Relaxed point defects in TlInSe2 (I4/mcm)

Each is one defect in a periodic cell, named by the atoms that it adds and removes. Nearby atoms may have rearranged, and its site needn't be the most stable one. Unless it was free, the lattice is the bulk crystal's, which may come from another functional.

Tl in place of one Se atom (In12Se23Tl13, charge -3), relaxed in r2SCAN+rVV10:
48
Lattice="8.0605 -8.0605 0 4.0302 -4.0302 10.2876 -4.0302 -12.0907 3.4292" pbc="T T T"
In 4.059 -8.094 1.715
In 0.101 -3.951 1.697
Tl 0.052 -8.134 1.908
Se 2.579 -17.533 3.38
Se 1.401 -13.461 3.392
Se -1.376 -10.674 3.439
Se 6.773 -10.54 3.377
Se 2.604 -9.46 3.415
Se 1.528 -5.311 3.416
Tl 5.937 -14.184 3.467
Se 5.399 -6.654 3.451
In 4.115 -15.865 5.044
Tl 3.905 -11.963 4.955
Tl 3.954 -19.986 5.076
In -0.026 -12.127 5.145
In 8.058 -12.041 5.101
In 3.941 -8.012 5.148
Tl 0.187 -16.181 5.171
Tl -0.343 -7.973 5.491
Se -1.452 -13.528 6.806
Se 6.605 -13.37 6.84
Se 5.39 -9.461 6.774
Se 5.254 -17.653 6.856
Se 1.391 -10.78 6.89
Se 9.447 -10.677 6.859
Se 2.614 -6.642 6.921
Se 2.472 -14.75 6.963
In 3.928 -16.194 8.538
In 4.112 -8.041 8.548
Tl 4.034 -20.127 8.587
Tl 7.969 -16.194 8.602
In -0.063 -12.182 8.582
Tl 3.878 -12.226 8.55
In 8.029 -12.051 8.589
Tl -0.018 -16.094 8.666
Se 5.313 -14.713 10.221
Se 1.388 -13.591 10.19
Se 5.488 -6.605 10.247
Se 6.556 -18.888 10.253
Se 2.606 -17.602 10.313
Se 9.473 -13.468 10.253
Se 2.794 -9.479 10.272
Se 6.627 -10.724 10.353
Tl 8.212 -16.447 11.691
In 3.989 -16.129 11.972
Tl -0.064 -16.013 12.021
Tl 4.199 -20.2 12.06
In 8.315 -20.03 12.095

Tl in place of one Se atom (In12Se23Tl13, charge +2, atomic moments summing to 0.6 μB), relaxed in r2SCAN+rVV10:
48
Lattice="8.0605 -8.0605 0 4.0302 -4.0302 10.2876 -4.0302 -12.0907 3.4292" pbc="T T T"
Tl 8.095 -8.286 1.592
Tl 3.736 -4.049 1.576
In 4.029 -8.095 1.659
In -0.082 -4.059 1.678
Se 2.588 -17.584 3.222
Se 5.457 -6.648 3.324
Se 1.408 -13.498 3.391
Se -1.424 -10.706 3.449
Se 1.306 -5.447 3.419
Se 6.6 -10.778 3.454
Se 2.649 -9.414 3.45
Tl 5.767 -14.235 4.019
In -0.015 -12.142 5.121
In 8.192 -11.955 5.177
Tl 0.158 -8.227 5.202
In 4.059 -7.967 5.158
Tl 3.856 -11.798 5.254
In 3.243 -16.867 5.547
Se 5.412 -17.466 6.81
Se 1.382 -10.657 6.8
Se 5.454 -9.424 6.797
Se 2.62 -14.743 6.855
Se -1.407 -13.492 6.862
Se 6.757 -13.422 6.861
Se 9.548 -10.576 6.891
Se 2.629 -6.65 6.873
Tl 0.11 -16.019 8.443
Tl 4.119 -20.017 8.456
In 4.149 -16 8.602
Tl 8.105 -16.007 8.596
In 0.002 -12.054 8.561
Tl 4.149 -12.116 8.578
In 8.146 -11.973 8.58
In 4.012 -8.118 8.557
Se 2.686 -17.482 10.206
Se 1.437 -13.488 10.193
Se 6.695 -18.72 10.288
Se 9.466 -13.506 10.251
Se 6.622 -10.705 10.307
Se 2.581 -9.52 10.253
Se 5.389 -6.688 10.29
Se 5.475 -14.633 10.388
Tl 4.091 -20.049 11.893
Tl 0.062 -16.114 11.852
In 8.208 -20.088 12.006
In 3.998 -16.116 12.008
Tl 7.902 -16.1 11.983
Tl 4.005 -12.154 11.996

Tl in place of one Se atom (In12Se23Tl13, charge -2, atomic moments summing to 0.4 μB), relaxed in r2SCAN+rVV10:
48
Lattice="8.0605 -8.0605 0 4.0302 -4.0302 10.2876 -4.0302 -12.0907 3.4292" pbc="T T T"
Tl 0.029 -8.078 1.737
In 4.053 -8.069 1.73
In 0.07 -3.933 1.7
Se 2.602 -17.543 3.373
Se 1.421 -13.454 3.393
Se -1.381 -10.674 3.434
Se 6.749 -10.557 3.419
Se 2.574 -9.434 3.421
Se 1.494 -5.328 3.403
Tl 5.916 -14.16 3.473
Se 5.403 -6.646 3.465
Tl 3.913 -11.891 5.012
Tl 3.972 -19.977 5.143
In 4.159 -15.912 5.06
In -0.029 -12.13 5.133
In 8.062 -12.066 5.124
Tl 0.179 -16.168 5.167
In 3.948 -8.005 5.154
Tl -0.225 -8.037 5.309
Se -1.446 -13.533 6.8
Se 6.624 -13.443 6.849
Se 5.383 -9.463 6.785
Se 5.337 -17.642 6.892
Se 2.505 -14.779 6.942
Se 1.371 -10.747 6.868
Se 9.438 -10.702 6.887
Se 2.586 -6.654 6.912
In 3.942 -16.21 8.548
Tl 7.95 -16.2 8.53
Tl 3.871 -12.268 8.51
Tl 4.046 -20.141 8.645
In -0.067 -12.166 8.57
In 8.013 -12.093 8.604
In 4.086 -8.042 8.554
Tl -0.017 -16.092 8.665
Se 5.354 -14.731 10.233
Se 1.376 -13.591 10.176
Se 5.473 -6.611 10.248
Se 6.595 -18.845 10.259
Se 2.6 -17.585 10.325
Se 9.443 -13.498 10.294
Se 2.729 -9.449 10.277
Se 6.628 -10.715 10.351
Tl 8.142 -16.337 11.732
In 3.999 -16.127 11.978
Tl 4.22 -20.22 12.075
In 8.32 -20.039 12.085
Tl -0.074 -16.018 12.052

Tl in place of one In atom (In11Se24Tl13, charge -2), relaxed in r2SCAN+rVV10:
48
Lattice="8.0605 -8.0605 0 4.0302 -4.0302 10.2876 -4.0302 -12.0907 3.4292" pbc="T T T"
In 4.054 -8.078 1.713
Tl -0.025 -7.942 1.719
In -0.006 -4.025 1.674
Se 5.619 -14.505 3.144
Se 1.401 -13.48 3.408
Se 6.671 -10.694 3.411
Se 2.645 -9.476 3.41
Se 5.432 -6.644 3.441
Se 1.428 -5.433 3.355
Se -1.399 -10.709 3.461
Tl 0.181 -16.17 5.131
Tl 4.069 -12.244 5.15
In 8.066 -12.142 5.087
In 4.002 -8.065 5.13
Tl 4.027 -19.909 5.155
Tl 4.044 -16.1 5.16
In 0.009 -12.122 5.163
Tl -0.201 -8.089 5.17
Se 9.436 -10.732 6.788
Se 5.426 -9.477 6.795
Se 2.607 -6.693 6.849
Se -1.405 -13.511 6.865
Se 6.66 -13.512 6.851
Se 1.39 -10.689 6.865
Se 5.61 -17.707 7.183
Se 2.475 -14.575 7.208
In 4.047 -16.145 8.548
In 4.082 -8.051 8.531
Tl 8.117 -8.121 8.542
Tl 3.95 -4.019 8.531
Tl 4.06 -20.129 8.582
Tl 7.994 -16.154 8.629
Tl 0.083 -16.028 8.599
Tl 3.949 -12.2 8.608
In -0.041 -12.061 8.598
In 8.067 -12.07 8.559
Se 2.678 -9.455 10.2
Se 2.634 -17.538 10.288
Se 5.423 -14.711 10.299
Se 9.483 -13.466 10.26
Se 1.371 -13.445 10.316
Se 6.684 -10.697 10.304
Se 5.444 -6.642 10.286
Se 6.669 -18.772 10.382
Tl 8.159 -16.186 11.96
In 4.015 -16.112 11.983
In 8.083 -20.15 12.112
Se 6.499 -21.751 13.411

In in place of one Se atom (In13Se23Tl12, charge +1), relaxed in r2SCAN+rVV10:
48
Lattice="8.0605 -8.0605 0 4.0302 -4.0302 10.2876 -4.0302 -12.0907 3.4292" pbc="T T T"
In 0.195 -4.171 1.61
Tl 0.073 -8.065 1.705
In 4.058 -8.046 1.748
Se 2.94 -17.192 3.391
Se 1.405 -13.43 3.409
Se -1.465 -10.664 3.437
Se 2.595 -9.475 3.418
Se 1.57 -5.499 3.402
In 5.555 -14.05 3.466
Se 6.498 -11.45 3.45
Se 5.434 -6.65 3.473
Tl 4.011 -19.904 5.112
Tl 0.175 -16.165 5.101
In -0.109 -12.139 5.114
Tl -0.024 -8.2 5.138
Tl 8.013 -8.083 5.148
In 3.982 -8.027 5.149
Tl 4.055 -4.059 5.178
In 4.157 -15.765 5.273
In 8.247 -12.338 5.258
Tl 3.738 -11.872 5.353
Se -1.5 -13.571 6.776
Se 1.254 -10.657 6.813
Se 5.44 -9.453 6.773
Se 5.398 -17.474 6.855
Se 6.699 -13.601 6.947
Se 9.405 -10.694 6.89
Se 2.565 -6.697 6.881
Se 2.525 -14.711 7.041
In -0.15 -12.148 8.5
In 4.106 -8.035 8.534
In 3.996 -16.175 8.627
Tl 8.086 -16.172 8.565
Tl 3.992 -12.128 8.6
In 8.023 -12.117 8.633
Se 1.394 -13.45 10.135
Se 6.548 -18.771 10.194
Se 2.725 -9.513 10.189
Se 2.618 -17.596 10.329
Se 5.36 -14.681 10.333
Se 9.487 -13.468 10.341
Se 5.457 -6.618 10.283
Se 6.647 -10.7 10.359
In 8.366 -19.82 11.84
Tl 7.767 -15.995 11.824
In 3.94 -16.114 12.016
Tl -0.087 -15.898 11.977
Tl 4.231 -20.12 12.05

In in place of one Se atom (In13Se23Tl12, charge +3), relaxed in r2SCAN+rVV10:
48
Lattice="8.0605 -8.0605 0 4.0302 -4.0302 10.2876 -4.0302 -12.0907 3.4292" pbc="T T T"
In -0.144 -3.971 1.644
Tl 8.174 -8.209 1.651
In 4.047 -8.12 1.672
Tl 3.702 -4.09 1.666
Se 5.45 -6.612 3.319
Se 2.454 -17.693 3.418
Se 1.435 -13.63 3.387
Se 6.611 -10.599 3.41
Se -1.357 -10.767 3.471
Se 2.69 -9.461 3.454
Se 1.129 -5.408 3.457
In 6.322 -14.368 3.929
In 0.066 -12.233 5.112
Tl 3.991 -12.021 5.148
In 4.092 -7.989 5.136
In 8.153 -11.742 5.156
Tl 0.227 -8.421 5.224
In 3.311 -16.746 5.595
Se 1.511 -10.69 6.732
Se 6.734 -13.335 6.757
Se 5.444 -9.446 6.813
Se 2.636 -6.645 6.83
Se 5.434 -17.418 6.864
Se 2.602 -14.68 6.924
Se -1.372 -13.448 6.913
Se 9.572 -10.538 6.972
Tl 4.134 -19.915 8.497
Tl 0.098 -15.966 8.495
In 0.084 -11.937 8.508
In 3.961 -8.126 8.533
Tl 7.847 -7.988 8.499
Tl 4.147 -4.231 8.47
In 4.144 -15.947 8.646
Tl 8.118 -15.896 8.568
Tl 4.17 -11.999 8.566
In 8.13 -11.999 8.591
Se 2.679 -17.477 10.212
Se 1.385 -13.47 10.228
Se 9.469 -13.522 10.226
Se 6.687 -18.68 10.259
Se 6.609 -10.741 10.318
Se 2.545 -9.498 10.256
Se 5.386 -6.688 10.251
Se 5.499 -14.647 10.44
In 7.484 -20.681 11.637
In 4.058 -16.195 12.033
Tl 7.983 -16.192 12.015
Tl 4.016 -12.302 11.975

In in place of one Se atom (In13Se23Tl12, charge -1), relaxed in r2SCAN+rVV10:
48
Lattice="8.0605 -8.0605 0 4.0302 -4.0302 10.2876 -4.0302 -12.0907 3.4292" pbc="T T T"
In 4.045 -8.046 1.731
In 0.014 -3.917 1.698
Se 2.64 -17.537 3.366
Se 1.463 -13.46 3.397
Se -1.376 -10.697 3.436
Se 6.735 -10.532 3.447
Se 2.596 -9.451 3.428
Se 1.424 -5.355 3.381
Se 5.404 -6.629 3.454
In 5.787 -14.191 3.553
Tl 0.156 -16.164 5.106
In 4.181 -15.988 5.099
In -0.007 -12.157 5.127
In 8.028 -12.102 5.13
Tl 4.003 -19.987 5.172
Tl 4.022 -11.854 5.159
Tl -0.002 -8.189 5.152
In 3.986 -8 5.152
Se -1.435 -13.527 6.81
Se 1.343 -10.68 6.834
Se 5.393 -9.443 6.815
Se 5.402 -17.624 6.923
Se 2.537 -14.804 6.921
Se 6.632 -13.519 6.857
Se 9.408 -10.732 6.892
Se 2.531 -6.698 6.87
Tl 3.874 -12.285 8.511
In 3.962 -16.207 8.567
Tl 7.892 -16.187 8.582
Tl -0.014 -16.068 8.61
In -0.092 -12.101 8.565
In 7.982 -12.124 8.606
In 4.023 -8.039 8.561
Tl 4.046 -20.143 8.661
Se 1.373 -13.56 10.139
Se 5.432 -6.612 10.244
Se 6.641 -18.785 10.31
Se 2.598 -17.569 10.333
Se 5.38 -14.725 10.263
Se 9.42 -13.513 10.309
Se 2.642 -9.423 10.285
Se 6.613 -10.709 10.352
Tl 8.136 -16.103 11.92
Tl 4 -12 11.917
Tl 4.24 -20.217 12.047
In 4.02 -16.142 11.99
Tl -0.062 -15.991 12.028
In 8.353 -20.048 12.072

In in place of one Se atom (In13Se23Tl12, charge -3), relaxed in r2SCAN+rVV10:
48
Lattice="8.0605 -8.0605 0 4.0302 -4.0302 10.2876 -4.0302 -12.0907 3.4292" pbc="T T T"
In 4.06 -8.084 1.72
In 0.099 -3.939 1.706
Tl 0.029 -8.066 1.931
Se 2.608 -17.511 3.359
Se 1.415 -13.452 3.382
Se -1.366 -10.667 3.434
Se 6.766 -10.515 3.366
Se 2.598 -9.444 3.414
Se 1.545 -5.304 3.403
In 5.878 -14.268 3.524
Se 5.401 -6.647 3.461
Tl 3.947 -11.955 4.958
Tl 3.981 -19.982 5.083
In 4.082 -15.861 5.061
In -0.007 -12.117 5.136
In 7.956 -12.137 5.066
Tl 0.165 -16.166 5.166
In 3.931 -8.008 5.151
Tl 8.048 -8.05 5.177
Tl 3.977 -4.025 5.23
Tl -0.362 -7.967 5.533
Se -1.454 -13.516 6.784
Se 9.402 -10.717 6.787
Se 5.391 -9.45 6.777
Se 5.229 -17.636 6.854
Se 6.573 -13.387 6.906
Se 1.395 -10.776 6.889
Se 2.616 -6.635 6.93
Se 2.462 -14.736 6.96
In 3.911 -16.177 8.544
In -0.059 -12.186 8.564
Tl 3.884 -12.204 8.569
In 8.043 -12.034 8.589
In 4.122 -8.026 8.554
Tl 7.965 -16.166 8.677
Se 5.322 -14.701 10.206
Se 1.392 -13.594 10.182
Se 6.595 -18.893 10.264
Se 2.608 -17.586 10.328
Se 9.481 -13.445 10.254
Se 2.804 -9.47 10.276
Se 5.495 -6.596 10.255
Se 6.657 -10.69 10.351
Tl 8.265 -16.489 11.763
In 4.012 -16.107 11.968
Tl -0.049 -15.997 12.012
Tl 4.223 -20.199 12.054
In 8.357 -20.042 12.086

In in place of one Se atom (In13Se23Tl12, charge +2, atomic moments summing to 0.6 μB), relaxed in r2SCAN+rVV10:
48
Lattice="8.0605 -8.0605 0 4.0302 -4.0302 10.2876 -4.0302 -12.0907 3.4292" pbc="T T T"
In -0.143 -3.973 1.64
Tl 8.145 -8.177 1.651
In 4.065 -8.087 1.7
Tl 3.748 -4.116 1.656
Se 2.473 -17.658 3.422
Se 1.432 -13.634 3.377
Se 6.582 -10.614 3.385
Se 2.67 -9.468 3.437
Se 5.449 -6.602 3.388
Se 1.136 -5.425 3.426
Se -1.373 -10.774 3.471
In 6.316 -14.383 3.972
In 0.058 -12.246 5.101
Tl 3.988 -12.019 5.118
In 8.148 -11.754 5.136
Tl 0.222 -8.442 5.198
In 4.065 -7.995 5.167
In 3.29 -16.82 5.671
Se 1.519 -10.691 6.695
Se 6.727 -13.351 6.777
Se 5.419 -9.489 6.84
Se 5.489 -17.423 6.921
Se 2.658 -14.646 6.936
Se -1.366 -13.454 6.908
Se 2.599 -6.661 6.887
Se 9.561 -10.533 6.951
Tl 4.149 -19.903 8.502
Tl 0.147 -15.929 8.501
In 0.105 -11.926 8.488
Tl 7.856 -8.003 8.493
Tl 4.11 -4.209 8.485
Tl 8.119 -15.906 8.555
Tl 4.163 -12.025 8.556
In 8.133 -11.994 8.593
In 3.96 -8.146 8.551
In 4.177 -15.93 8.652
Se 6.691 -18.638 10.181
Se 2.682 -17.457 10.208
Se 9.462 -13.508 10.243
Se 1.417 -13.431 10.208
Se 5.386 -6.689 10.249
Se 6.612 -10.735 10.326
Se 2.539 -9.509 10.271
Se 5.511 -14.633 10.46
In 7.402 -20.717 11.553
In 4.058 -16.186 12.032
Tl 7.981 -16.183 11.982
Tl 4.01 -12.282 11.957

In in place of one Se atom (In13Se23Tl12, charge -2, atomic moments summing to 0.5 μB), relaxed in r2SCAN+rVV10:
48
Lattice="8.0605 -8.0605 0 4.0302 -4.0302 10.2876 -4.0302 -12.0907 3.4292" pbc="T T T"
In 4.047 -8.072 1.734
In 0.066 -3.937 1.706
Tl 0.016 -8.018 1.754
Se 2.627 -17.517 3.365
Se 1.433 -13.442 3.398
Se -1.373 -10.665 3.443
Se 6.754 -10.539 3.411
Se 2.574 -9.438 3.424
Se 1.526 -5.314 3.392
In 5.853 -14.257 3.512
Se 5.401 -6.642 3.465
Tl 3.973 -11.913 5.013
Tl 3.989 -19.98 5.14
In 4.13 -15.911 5.085
In -0.012 -12.118 5.14
In 8 -12.133 5.095
Tl 0.155 -16.156 5.157
Tl 8.053 -8.065 5.215
In 3.944 -8.006 5.154
Tl 3.995 -4.005 5.234
Tl -0.218 -8.017 5.31
Se -1.444 -13.526 6.795
Se 9.403 -10.724 6.841
Se 5.387 -9.448 6.792
Se 5.327 -17.617 6.891
Se 2.498 -14.774 6.948
Se 6.611 -13.466 6.888
Se 1.373 -10.734 6.879
Se 2.591 -6.649 6.916
Tl 3.87 -12.25 8.514
In 3.936 -16.198 8.564
Tl 7.938 -16.178 8.569
In -0.072 -12.158 8.566
In 8.02 -12.089 8.602
In 4.089 -8.029 8.56
Se 5.357 -14.714 10.229
Se 1.376 -13.569 10.187
Se 6.602 -18.837 10.268
Se 2.605 -17.57 10.347
Se 9.452 -13.482 10.296
Se 6.646 -10.699 10.346
Se 2.732 -9.449 10.274
Se 5.471 -6.602 10.259
Tl 8.203 -16.381 11.79
In 4.02 -16.104 11.986
Tl -0.068 -15.995 12.043
Tl 4.223 -20.209 12.072
In 8.319 -20.027 12.075

One Tl vacancy (In32Se64Tl31, charge -1), relaxed in r2SCAN+rVV10:
127
Lattice="-16.1209 0 0 0 -16.1209 0 -8.0605 -8.0605 13.7168" pbc="T T T"
Se -13.495 -14.695 0.011
Se -5.411 -14.738 0.013
Se -9.453 -13.486 0.004
Se -14.734 -10.699 0.004
Se -13.481 -6.66 0.007
Se -5.427 -6.665 0.006
Se -1.378 -5.415 0.011
Se -6.657 -2.63 0
In -12.145 -16.13 1.713
Tl -8.059 -16.12 1.716
In -3.958 -16.122 1.715
In -16.118 -12.143 1.716
Tl -12.097 -12.104 1.714
In -8.056 -12.082 1.717
Tl -4.009 -12.103 1.713
Tl -16.117 -8.055 1.716
In -12.079 -8.064 1.715
Tl -8.057 -8.061 1.718
In -4.027 -8.066 1.718
In -16.12 -3.957 1.715
Tl -12.1 -4.018 1.715
In -8.061 -4.03 1.714
Tl -4.013 -4.016 1.715
Se -13.488 -17.546 3.437
Se -5.412 -17.503 3.422
Se -10.703 -14.738 3.421
Se -2.624 -14.689 3.433
Se -14.684 -13.492 3.421
Se -6.652 -13.484 3.424
Se -17.502 -10.702 3.431
Se -9.452 -10.691 3.446
Se -13.481 -9.46 3.432
Se -5.426 -9.462 3.44
Se -10.685 -6.657 3.431
Se -2.632 -6.656 3.429
Se -14.733 -5.41 3.415
Se -6.657 -5.43 3.424
Se -17.544 -2.623 3.44
Se -9.455 -2.639 3.441
Tl -16.116 -16.11 4.745
In -12.094 -16.144 5.142
Tl -8.056 -16.12 5.137
In -4.027 -16.089 5.138
In -16.081 -12.099 5.135
Tl -12.079 -12.105 5.144
Tl -4.01 -12.089 5.148
Tl -16.114 -8.054 5.136
In -12.084 -8.06 5.149
In -16.141 -4.023 5.139
Tl -12.103 -4.033 5.146
Tl -4.033 -4.016 5.145
In -8.041 -12.089 5.153
Tl -8.053 -8.058 5.219
In -4.036 -8.045 5.151
In -8.058 -4.043 5.152
Se -14.72 -18.753 6.845
Se -18.75 -17.516 6.834
Se -17.509 -13.477 6.847
Se -18.736 -9.45 6.847
Se -6.66 -18.742 6.853
Se -10.674 -17.529 6.858
Se -13.476 -14.722 6.857
Se -5.434 -14.715 6.872
Se -9.448 -13.496 6.861
Se -14.71 -10.677 6.858
Se -6.657 -10.683 6.872
Se -10.681 -9.454 6.86
Se -13.491 -6.665 6.867
Se -5.429 -6.661 6.883
Se -17.523 -5.435 6.866
Se -9.452 -5.435 6.876
Tl -16.112 -16.111 8.378
Tl -12.091 -20.153 8.573
Tl -20.149 -20.141 8.572
In -16.118 -20.138 8.566
In -8.054 -20.14 8.581
In -20.136 -16.13 8.563
In -12.077 -16.119 8.567
Tl -8.053 -16.119 8.574
Tl -20.136 -12.08 8.572
In -16.124 -12.074 8.566
Tl -12.077 -12.093 8.57
In -8.067 -12.082 8.583
In -20.136 -8.069 8.58
Tl -16.115 -8.054 8.575
In -12.082 -8.06 8.582
Tl -8.054 -8.06 8.777
Se -14.722 -21.546 10.28
Se -6.654 -21.535 10.291
Se -17.518 -18.744 10.288
Se -9.466 -18.739 10.289
Se -21.546 -17.514 10.289
Se -13.487 -17.517 10.278
Se -18.741 -14.716 10.271
Se -10.68 -14.72 10.288
Se -14.715 -13.487 10.265
Se -6.648 -13.495 10.274
Se -17.511 -10.68 10.3
Se -9.458 -10.699 10.31
Se -21.532 -9.454 10.304
Se -13.494 -9.47 10.284
Se -10.696 -6.658 10.298
Se -18.741 -6.65 10.284
Tl -16.114 -16.115 11.928
Tl -12.088 -20.164 12.005
In -8.079 -20.155 12.006
Tl -20.161 -20.143 12.006
In -16.121 -20.145 11.999
In -20.141 -16.104 11.994
In -12.093 -16.121 11.997
Tl -8.052 -16.118 12.006
Tl -20.147 -12.074 12.003
In -16.103 -12.096 11.997
Tl -12.075 -12.094 12.005
In -8.024 -12.09 12.008
Tl -16.114 -8.054 12.006
In -12.083 -8.083 12.006
In -20.154 -8.022 12.014
Tl -8.05 -8.058 12.393
Se -9.473 -21.553 13.715
Se -14.717 -18.745 13.713
Se -18.743 -17.513 13.703
Se -10.688 -17.516 13.708
Se -17.514 -13.492 13.711
Se -22.752 -10.683 13.71
Se -10.68 -9.481 13.705
Se -18.755 -9.445 13.715
